Relaxed surfaces of CsIr6Sc6Al2Te2 (P-4m2)

Miller indices refer to the conventional cell with roughly a = 4.4 Å, c = 18.1 Å. A slab's termination, or an adsorbate's site, needn't be the most stable one. Unless it was free, the lattice is the bulk crystal's, which may come from another functional.

A (001) slab (4 Al, 2 Cs, 12 Ir, 12 Sc and 4 Te atoms), relaxed in r2SCAN:
34
Lattice="6.1851 0 0 0 6.1851 0 0 0 35.1778" pbc="T T F"
Cs 3.093 0 8.615
Te 0 0 10.608
Te 3.093 3.093 10.608
Sc 1.544 1.549 12.743
Sc 4.641 1.548 12.723
Sc 1.544 4.637 12.723
Sc 4.641 4.636 12.743
Ir 3.093 0 14.341
Ir 0 3.093 14.345
Ir 0 0 14.402
Ir 3.093 3.093 14.402
Al 1.547 1.546 16.005
Sc 4.638 1.545 16.014
Sc 1.547 4.64 16.014
Al 4.639 4.639 16.005
Ir 0 0 17.589
Ir 3.093 0 17.59
Ir 0 3.093 17.588
Ir 3.093 3.093 17.589
Sc 1.545 1.547 19.164
Al 4.639 1.547 19.173
Al 1.546 4.639 19.173
Sc 4.64 4.638 19.164
Ir 0 0 20.776
Ir 3.093 0 20.833
Ir 0 3.093 20.837
Ir 3.093 3.093 20.776
Sc 4.636 1.544 22.434
Sc 1.549 4.641 22.434
Sc 1.548 1.544 22.455
Sc 4.637 4.641 22.455
Te 0 0 24.57
Te 3.093 3.093 24.57
Cs 0 3.093 26.563
